Relaxed surfaces of CaGeO3 (Pnma)

Miller indices refer to the conventional cell with roughly a = 5.4 Å, b = 7.6 Å, c = 5.3 Å. A slab's termination, or an adsorbate's site, needn't be the most stable one. Unless it was free, the lattice is the bulk crystal's, which may come from another functional.

A (111) slab (16 Ca, 16 Ge and 48 O atoms), relaxed in r2SCAN with the first 29 atoms held:
80
Lattice="7.432 0 0 3.7022 8.303 0 0 0 28.2691" pbc="T T F"
O 9.302 5.087 11.876
O 3.932 6.764 12.108
Ca 5.495 2.551 12.231
Ca 1.731 2.53 12.274
O 7.162 6.546 12.544
O 1.888 0.336 13.075
O 7.194 3.918 13.083
Ge 3.73 8.297 13.194
Ge 7.446 8.297 13.194
O 3.995 4.373 13.304
O 9.302 7.955 13.312
O 4.027 1.745 13.843
Ca 9.459 5.761 14.113
Ca 5.695 5.739 14.156
O 7.258 1.527 14.279
O 1.888 3.203 14.511
O 3.995 7.24 14.739
Ge 3.744 3.314 14.855
Ge 7.46 3.314 14.855
O 7.194 7.69 14.971
O 5.6 3.424 15.199
O 7.662 5.101 15.432
Ca 1.793 0.888 15.554
Ca 5.461 0.867 15.597
O 3.46 4.883 15.867
O 3.492 2.255 16.406
O 9.32 6.976 16.398
Ge 3.744 6.634 16.517
Ge 7.46 6.634 16.517
O 4.829 7.01 7.348
Ca 1.847 0.877 7.518
O 7.066 5.099 7.599
O 9.376 6.343 7.64
O 7.61 2.251 8.163
O 3.42 2.612 8.272
Ge 7.684 6.54 8.259
Ge 3.495 6.765 8.356
O 7.335 8.214 8.465
Ca 5.503 3.859 8.598
Ca 9.064 4.013 8.691
O 10.859 8.112 9.474
O 3.546 5.426 9.57
Ge 7.37 1.638 9.832
Ge 3.677 1.733 9.833
O 5.519 1.957 9.855
O 1.861 1.267 9.994
O 7.745 6.114 10.026
O 7.735 3.423 10.507
Ca 5.741 7.444 10.809
O 3.499 3.184 11.001
Ca 9.355 7.424 11.016
O 5.592 4.883 11.083
O 3.946 0.575 11.372
Ge 3.741 4.949 11.488
Ge 7.443 4.953 11.508
O 7.195 1.088 11.681
O 7.653 2.706 16.644
O 5.565 6.226 16.648
O 0.407 0.035 17.152
Ca 1.927 4.095 17.35
Ca 5.831 4.024 17.366
O 7.267 8.158 17.59
O 5.672 1.567 17.924
O 7.622 5.49 18.031
Ge 7.5 1.497 18.193
Ge 3.748 1.684 18.206
O 1.845 1.971 18.384
O 3.97 3.525 18.542
O 3.263 6.106 18.46
Ca 5.67 7.699 19.164
Ca 9.18 7.873 19.461
O 7.468 3.472 19.739
Ge 3.825 4.891 19.656
O 7.55 0.669 19.792
Ge 7.276 5.175 19.809
O 3.673 1.072 19.888
O 5.47 5.483 19.904
Ca 1.848 2.405 20.642
O 7.792 6.563 20.613
O 2.758 4.459 20.889

A (110) slab (12 Ca, 12 Ge and 36 O atoms), relaxed in r2SCAN:
60
Lattice="5.2454 0 0 0 9.1023 0 0 0 28.1896" pbc="T T F"
Ca 2.906 7.347 7.373
O 2.88 0.549 7.57
O 5.174 7.131 7.573
O 1.968 5.328 7.889
Ge 0.493 5.856 8.623
Ge 2.649 1.417 9.009
O 4.929 4.496 9.477
O 3.509 7.098 9.549
Ca 5.092 8.718 9.463
O 1.631 2.719 9.624
O 4.245 1.83 9.724
Ca 2.768 4.776 9.936
O 2.01 0.18 10.137
O 0.998 6.763 10.147
Ge 0.08 3.038 10.702
Ge 2.542 7.645 10.924
O 4.129 8.514 11.673
O 3.817 3.56 11.801
O 1.158 4.172 11.804
O 2.98 6.091 11.938
Ca 2.687 1.508 12.006
O 0.395 1.651 11.989
Ca 0.018 6.209 12.156
O 1.482 8.171 12.354
Ge 0.036 0.058 12.974
Ge 2.628 4.594 12.965
O 3.858 0.895 13.863
Ca 5.241 3.031 13.876
O 2.311 3.071 14.003
O 4.09 5.065 14.095
O 1.467 5.628 14.094
O 4.934 7.622 14.187
O 1.235 0.695 14.326
Ca 2.618 7.662 14.313
Ge 2.659 1.533 15.215
Ge 0.005 6.099 15.224
O 4.105 2.522 15.836
Ca 2.64 4.484 16.034
Ca 0.065 0.082 16.184
O 3.017 9.042 16.201
O 0.357 4.602 16.251
O 3.781 6.52 16.385
O 1.194 7.133 16.389
O 1.506 2.179 16.516
Ge 5.164 3.048 17.266
Ge 2.703 7.655 17.488
O 3.621 3.93 18.043
O 4.632 1.41 18.052
Ca 0.146 5.916 18.254
O 1.623 8.863 18.466
O 0.886 3.595 18.641
O 4.254 7.974 18.566
Ca 2.469 1.975 18.726
O 2.306 6.197 18.713
Ge 0.026 0.174 19.181
Ge 3.116 4.837 19.566
O 4.591 5.365 20.3
O 0.257 1.042 20.619
O 2.551 3.562 20.617
Ca 0.284 3.346 20.816

A (121) slab (16 Ca, 16 Ge and 48 O atoms), relaxed in r2SCAN with the first 32 atoms held:
80
Lattice="7.432 0 0 -0.0277 10.5055 0 0 0 25.2386" pbc="T T F"
O 5.59 2.623 10.944
Ca 1.731 0.063 11.236
Ca 5.495 0.097 11.202
Ge 0.014 2.619 11.306
Ge 3.73 2.619 11.306
O 5.572 7.51 11.31
Ge 0 7.872 11.306
Ge 3.716 7.872 11.306
O 1.86 8.233 11.302
Ca 1.965 5.141 11.41
Ca 5.729 5.175 11.376
O 1.87 2.615 11.668
O 7.194 1.124 12.442
O 3.932 4.132 12.418
O 0.266 6.381 12.438
O 4 9.327 12.476
O 3.995 1.485 12.796
O 7.162 3.787 12.763
O 3.464 6.734 12.8
O 7.23 8.983 12.82
O 1.86 10.5 13.571
Ca 1.765 7.974 13.828
O 1.87 4.881 13.936
Ge 0.014 5.243 13.933
Ge 3.73 5.243 13.933
O 5.59 5.605 13.929
Ca 5.433 7.94 13.862
Ge 0 10.496 13.933
Ge 3.716 10.496 13.933
Ca 2.027 2.546 14.003
Ca 5.695 2.512 14.037
O 5.572 10.492 14.294
O 3.608 1.508 7.604
O 7.278 3.727 7.614
O 3.84 6.769 7.616
O 7.322 8.965 7.604
Ca 1.814 2.721 8.302
O 1.86 5.216 8.302
Ca 1.903 7.842 8.376
Ca 5.478 2.668 8.497
Ca 5.646 7.765 8.575
O 5.651 0.338 8.7
O 1.89 10.176 8.683
Ge -0.026 10.286 8.746
Ge 3.707 0.19 8.754
Ge 0.042 5.045 8.759
Ge 3.673 5.453 8.766
O 5.556 5.227 8.948
O 0.169 6.746 9.6
O 0.337 1.465 9.699
O 3.486 3.743 9.657
O 3.985 9.027 9.655
O 3.55 1.086 10.321
O 0.243 4.147 10.307
O 3.437 6.392 10.276
O 7.192 9.383 10.305
O 0.207 1.524 14.918
O 3.97 3.732 14.934
O 3.487 8.968 14.932
O 0.292 6.722 14.962
O 3.421 1.145 15.54
O 7.176 4.088 15.584
O 3.561 6.369 15.638
O 0.244 9.371 15.581
O 5.606 7.888 16.29
O 5.539 2.272 16.539
Ge 0.051 2.42 16.484
Ge 3.756 2.828 16.493
Ge 0.057 7.662 16.472
Ge 3.688 8.07 16.48
O 1.84 2.939 16.556
Ca 5.515 5.35 16.664
Ca 5.684 10.447 16.741
Ca 1.827 5.273 16.863
O 1.87 7.898 16.937
Ca 1.916 10.394 16.936
O 0.149 1.102 17.634
O 3.839 4.15 17.635
O 7.321 6.346 17.623
O 3.884 9.388 17.625

A (111) slab (16 Ca, 16 Ge and 48 O atoms), relaxed in r2SCAN with the first 29 atoms held:
80
Lattice="7.432 0 0 3.7022 8.303 0 0 0 28.3552" pbc="T T F"
O 9.302 5.087 11.919
O 3.932 6.764 12.152
Ca 1.731 2.53 12.317
Ca 5.495 2.551 12.274
O 7.162 6.546 12.587
O 1.888 0.336 13.118
O 7.194 3.918 13.126
Ge 3.73 8.297 13.237
Ge 7.446 8.297 13.237
O 3.995 4.373 13.347
O 9.302 7.955 13.355
O 4.027 1.745 13.886
Ca 5.695 5.739 14.199
Ca 9.459 5.761 14.156
O 7.258 1.527 14.322
O 1.888 3.203 14.554
O 3.995 7.24 14.782
Ge 3.744 3.314 14.898
Ge 7.46 3.314 14.898
O 7.194 7.69 15.014
O 5.6 3.424 15.243
O 7.662 5.101 15.475
Ca 1.793 0.888 15.597
Ca 5.461 0.867 15.64
O 3.46 4.883 15.91
O 3.492 2.255 16.449
O 9.32 6.976 16.441
Ge 3.744 6.634 16.56
Ge 7.46 6.634 16.56
O 10.332 7.051 7.055
Ca 5.791 0.831 7.513
O 7.724 5.106 7.553
O 7.424 2.248 8.188
O 3.864 2.651 8.299
O 5.509 6.333 8.431
Ge 7.316 6.518 8.396
Ge 3.787 6.703 8.448
Ca 1.808 3.715 8.524
O 7.737 8.189 8.474
Ca 5.806 3.928 8.878
O 11.034 8.11 9.504
O 3.213 5.474 9.616
Ge 7.51 1.628 9.887
Ge 3.75 1.75 9.855
O 5.605 1.78 9.934
O 1.94 1.399 9.982
O 7.617 6.164 10.128
O 7.719 3.47 10.477
Ca 5.717 7.509 10.882
O 3.54 3.183 11.034
Ca 9.361 7.444 10.95
O 5.546 4.869 11.125
O 3.93 0.576 11.419
Ge 3.707 4.951 11.527
Ge 7.449 4.976 11.56
O 7.284 1.112 11.728
O 5.595 6.205 16.648
O 7.705 2.712 16.721
O 0.321 0.061 17.116
Ca 2.006 4.023 17.423
Ca 5.864 4.055 17.471
O 7.194 8.139 17.669
O 5.647 1.624 17.925
O 7.798 5.526 18.075
Ge 7.531 1.46 18.199
Ge 3.673 1.639 18.265
O 3.326 6.062 18.315
O 1.849 1.876 18.559
O 4.093 3.495 18.876
Ca 9.114 7.641 18.991
O 6.936 3.651 19.663
Ge 3.663 5.019 19.713
O 7.223 0.689 19.802
O 3.947 0.998 19.926
Ge 7.787 5.126 19.867
Ca 5.738 7.847 19.876
O 9.464 4.635 20.254
Ca 5.637 2.209 20.55
O 7.587 6.658 20.571
O 4.856 5.74 20.659

A (010) slab (8 Ca, 8 Ge and 24 O atoms), relaxed in r2SCAN with the first 20 atoms held:
40
Lattice="5.2454 0 0 0 5.265 0 0 0 28.2667" pbc="T T F"
O 3.75 1.135 11.223
O 4.119 3.768 11.223
Ge 0 0 11.475
Ge 2.623 2.632 11.475
O 1.127 1.497 11.728
O 1.496 4.13 11.728
Ca 2.589 0.175 13.332
O 2.967 2.575 13.332
Ca 0.034 2.807 13.332
O 4.902 5.207 13.332
O 1.127 1.497 14.935
O 1.496 4.13 14.935
Ge 0 0 15.188
Ge 2.623 2.632 15.188
O 3.75 1.135 15.441
O 4.119 3.768 15.441
O 0.344 0.058 17.044
Ca 5.211 2.458 17.044
O 2.279 2.69 17.044
Ca 2.657 5.09 17.044
O 0.944 1.436 7.382
O 1.679 4.069 7.382
Ge 2.403 2.476 7.803
Ge 0.22 5.108 7.803
O 3.652 1.27 7.937
O 4.216 3.903 7.937
Ca 5.096 2.422 9.526
Ca 2.772 5.055 9.526
O 0.415 0.098 9.614
O 2.207 2.731 9.614
O 3.724 1.114 18.684
O 4.144 3.746 18.684
Ge 0.012 0.012 18.941
Ge 2.611 2.644 18.941
O 1.093 1.539 19.128
O 1.53 4.172 19.128
Ca 2.691 0.18 20.627
Ca 5.177 2.812 20.627
O 2.857 2.585 20.795
O 5.012 5.217 20.795

A (111) slab (24 Ca, 24 Ge and 72 O atoms), relaxed in r2SCAN with the first 38 atoms held:
120
Lattice="7.432 0 0 3.7022 8.303 0 0 0 35.0013" pbc="T T F"
O 7.258 1.527 14.322
O 1.888 3.203 14.554
O 3.995 7.24 14.782
Ge 3.744 3.314 14.898
Ge 7.46 3.314 14.898
O 7.194 7.69 15.014
O 5.6 3.424 15.243
O 7.662 5.101 15.475
Ca 1.793 0.888 15.597
Ca 5.461 0.867 15.64
O 3.46 4.883 15.91
O 3.492 2.255 16.449
O 9.32 6.976 16.441
Ge 3.744 6.634 16.56
Ge 7.46 6.634 16.56
O 7.725 2.71 16.67
O 5.6 6.292 16.678
O 0.325 0.082 17.209
Ca 1.992 4.076 17.522
Ca 5.756 4.098 17.479
O 7.258 8.167 17.645
O 5.617 1.54 17.877
O 7.725 5.577 18.105
Ge 3.758 1.651 18.221
Ge 7.474 1.651 18.221
O 3.492 6.027 18.337
O 1.898 1.761 18.566
O 3.959 3.438 18.798
Ca 9.225 7.528 18.92
Ca 5.461 7.507 18.963
O 7.19 3.22 19.233
O 7.222 0.592 19.772
O 5.617 5.313 19.765
Ge 3.758 4.971 19.883
Ge 7.474 4.971 19.883
O 4.023 1.047 19.993
O 9.33 4.629 20.001
O 7.757 6.722 20.532
O 10.354 7.058 7.023
Ca 5.809 0.832 7.495
O 7.74 5.119 7.562
O 7.421 2.262 8.173
O 3.886 2.642 8.276
O 5.52 6.355 8.426
Ge 7.326 6.526 8.406
Ge 3.792 6.709 8.427
Ca 1.825 3.712 8.508
O 7.767 8.195 8.495
Ca 5.811 3.932 8.867
O 11.024 8.124 9.471
O 3.214 5.474 9.584
Ge 3.759 1.738 9.83
O 1.949 1.394 9.943
Ge 7.52 1.637 9.871
O 5.613 1.787 9.946
O 7.612 6.178 10.142
O 7.745 3.476 10.46
Ca 5.716 7.513 10.865
Ca 9.37 7.456 10.931
O 3.536 3.184 11.006
O 5.551 4.855 11.101
O 3.915 0.567 11.411
Ge 3.713 4.95 11.506
Ge 7.447 4.975 11.556
O 7.317 1.112 11.714
O 9.305 5.112 11.922
O 3.931 6.753 12.087
Ca 1.749 2.549 12.299
Ca 5.497 2.526 12.258
O 7.136 6.522 12.627
O 1.891 0.333 13.133
O 7.18 3.906 13.094
Ge 0.044 0.003 13.229
Ge 7.435 8.286 13.23
O 4.001 4.371 13.332
O 9.311 7.964 13.312
O 4.032 1.735 13.875
Ca 9.465 5.759 14.143
Ca 5.682 5.721 14.208
Ca 2.045 2.461 20.817
Ca 5.73 2.411 20.865
O 3.548 6.505 20.987
O 5.618 8.145 21.235
O 4.033 3.897 21.415
Ge 3.751 8.287 21.548
Ge 7.483 8.299 21.544
O 7.196 4.355 21.664
O 5.624 0.092 21.906
O 7.714 1.745 22.156
Ca 5.546 5.858 22.226
Ca 9.191 5.867 22.335
O 3.463 1.56 22.54
O 1.887 3.694 23.055
Ge 3.784 3.305 23.219
Ge 7.457 3.336 23.245
O 7.23 7.246 23.156
O 5.619 2.858 23.31
O 3.985 7.672 23.387
O 4.069 5.032 23.762
Ca 2.007 0.705 24.047
Ca 5.904 0.713 24.149
O 7.194 4.825 24.344
O 9.383 6.596 24.617
O 7.821 2.22 24.746
O 3.314 2.723 24.942
Ge 3.837 6.422 24.855
Ge 7.384 6.636 24.946
O 5.566 6.879 25.245
O 4.128 0.179 25.556
Ca 9.13 4.324 25.655
O 6.951 0.355 26.356
Ge 3.682 1.711 26.362
Ge 7.815 1.82 26.542
O 3.531 5.651 26.461
Ca 5.764 4.546 26.581
O 7.67 5.987 26.599
O 2.06 1.332 26.928
O 7.617 3.351 27.248
Ca 9.383 7.176 27.206
O 4.862 2.47 27.294

A (120) slab (24 Ca, 24 Ge and 72 O atoms), relaxed in r2SCAN with the first 40 atoms held:
120
Lattice="5.2454 0 0 0 12.8846 0 0 0 33.0201" pbc="T T F"
O 4.119 9.4 13.578
O 1.496 3.253 13.787
Ca 5.211 7.405 14.134
O 2.967 1.059 14.201
Ge 0 4.327 14.234
Ge 0 10.769 14.234
Ca 0.034 1.248 14.335
O 2.279 7.595 14.268
O 3.75 5.4 14.682
O 1.127 12.139 14.891
O 3.75 11.551 15.095
O 1.127 5.405 15.304
O 4.902 3.21 15.718
Ca 2.657 9.557 15.651
Ge 2.623 0.036 15.752
Ge 2.623 6.478 15.752
O 0.344 9.746 15.785
Ca 2.589 3.4 15.852
O 4.119 7.552 16.199
O 1.496 1.405 16.408
O 4.119 0.818 16.612
O 1.496 7.556 16.821
O 2.967 5.361 17.235
Ca 5.211 11.708 17.168
Ge 0 2.187 17.269
Ge 0 8.63 17.269
O 2.279 11.898 17.302
Ca 0.034 5.551 17.369
O 3.75 9.703 17.716
O 1.127 3.557 17.925
O 3.75 2.969 18.129
O 1.127 9.708 18.338
Ca 2.657 0.975 18.685
O 0.344 1.165 18.819
Ge 2.623 4.339 18.786
O 4.902 7.513 18.752
Ge 2.623 10.781 18.786
Ca 2.589 7.703 18.886
O 4.119 11.854 19.233
O 1.496 5.708 19.442
O 5.087 1.162 7.046
O 0.455 7.686 7.098
Ca 0.019 11.983 7.918
Ca 0.007 5.676 8.036
Ge 5.198 2.258 8.317
O 2.952 5.553 8.256
Ge 5.208 8.699 8.348
O 3.848 9.795 8.348
O 2.281 11.965 8.279
O 1.021 3.621 8.61
O 3.653 2.876 8.948
O 1.236 9.59 9.204
Ge 2.636 4.374 9.538
Ca 2.654 0.885 9.641
O 4.847 7.472 9.644
Ge 2.671 10.794 9.569
O 0.387 1.173 9.725
Ca 2.552 7.543 9.694
O 4.23 11.846 10.057
O 1.419 5.654 10.341
O 4.083 5.058 10.619
O 1.538 11.818 10.822
O 3.047 9.61 11.042
O 2.259 3.255 11.141
Ge 0.037 -0.001 11.215
Ca 5.221 3.149 11.159
Ge 5.219 6.426 11.202
Ca 0.094 9.866 11.314
O 3.773 1.081 11.642
O 1.126 7.838 11.815
O 3.741 7.228 12.065
O 1.13 1.102 12.283
Ca 2.649 5.229 12.584
Ge 2.622 2.176 12.69
Ge 2.635 8.61 12.673
O 4.89 11.788 12.692
O 0.352 5.437 12.765
Ca 2.602 11.985 12.849
O 4.106 3.244 13.158
O 1.511 9.988 13.339
O 4.134 5.12 19.681
O 1.483 11.864 19.862
Ca 5.225 3.123 20.171
Ge 5.245 0.048 20.33
O 2.267 3.319 20.328
Ge 0.012 6.498 20.347
O 2.974 9.671 20.255
Ca 0.027 9.879 20.436
O 3.753 1.121 20.737
O 1.118 7.88 20.955
O 3.749 7.27 21.205
O 1.15 1.142 21.378
Ca 2.717 5.242 21.706
Ge 2.659 2.224 21.806
Ge 2.596 8.682 21.818
O 4.882 11.853 21.879
Ca 2.599 11.959 21.861
O 0.424 5.498 21.978
O 4.161 3.289 22.198
O 1.46 10.05 22.401
O 4.042 9.454 22.679
O 1.607 3.261 22.963
O 3.01 1.051 23.295
Ca 5.175 7.565 23.326
Ca 0.032 1.339 23.379
O 2.224 7.636 23.376
Ge 0.048 4.313 23.452
Ge 0.013 10.734 23.482
O 3.858 5.518 23.816
O 1.031 12.232 24.072
O 3.643 11.487 24.41
O 4.904 3.143 24.742
O 1.226 5.313 24.672
Ge 2.586 6.409 24.672
Ge 2.575 12.85 24.703
O 0.329 9.554 24.764
Ca 2.63 9.432 24.984
Ca 2.642 3.125 25.102
O 3.078 7.422 25.922
O 2.464 1.062 25.974
